Relaxed point defects in AgZr5Hg2 (I4/mmm)

Each is one defect in a periodic cell, named by the atoms that it adds and removes. Nearby atoms may have rearranged, and its site needn't be the most stable one. Unless it was free, the lattice is the bulk crystal's, which may come from another functional.

One Ag vacancy (Ag5Hg12Zr30, net moment 0.2 μB), relaxed in r2SCAN:
47
Lattice="-6.289 0 8.5471 -6.289 0 -8.5471 3.1445 -9.4335 4.2736" pbc="T T T"
Hg -3.145 -6.292 -4.274
Ag -3.145 -3.151 -4.274
Hg -6.288 -3.141 -4.286
Zr -6.291 0 -4.303
Hg -3.145 0 -4.274
Zr -4.711 -7.867 -2.168
Zr -4.727 -4.72 -2.132
Zr -1.572 -4.717 -2.137
Zr -7.855 -1.566 -2.14
Zr -4.722 -1.573 -2.141
Zr -1.566 -1.559 -2.106
Ag -6.289 -6.307 0
Hg -3.143 -6.292 -0.013
Ag 0 -6.282 0
Zr -9.441 -3.13 0.001
Hg -6.289 -3.15 0
Zr -3.137 -3.13 -0.001
Hg 0 -3.142 0
Hg -9.44 0 0
Ag -6.289 0 0
Hg -3.139 0 0
Zr -4.711 -7.867 2.134
Zr -1.578 -7.861 2.132
Zr -7.851 -4.72 2.132
Zr -4.717 -4.717 2.137
Zr -1.583 -4.713 2.141
Zr 1.572 -4.717 2.137
Zr -11.012 -1.559 2.106
Zr -7.856 -1.573 2.141
Zr -4.723 -1.566 2.14
Zr -1.566 -1.567 2.106
Zr -7.867 -7.867 2.168
Zr 1.579 -7.875 2.168
Zr -6.297 -6.303 4.275
Hg -3.145 -6.284 4.274
Zr 0.008 -6.303 4.272
Hg -6.29 -3.141 4.286
Ag -3.145 -3.127 4.274
Zr -6.288 0 4.303
Hg -3.145 0 4.274
Zr -7.868 -7.875 6.379
Zr -4.711 -7.861 6.415
Zr -1.578 -7.867 6.413
Zr -4.706 -4.713 6.406
Zr -1.572 -4.717 6.41
Zr -4.723 -1.567 6.442
Hg -3.146 -6.292 8.56
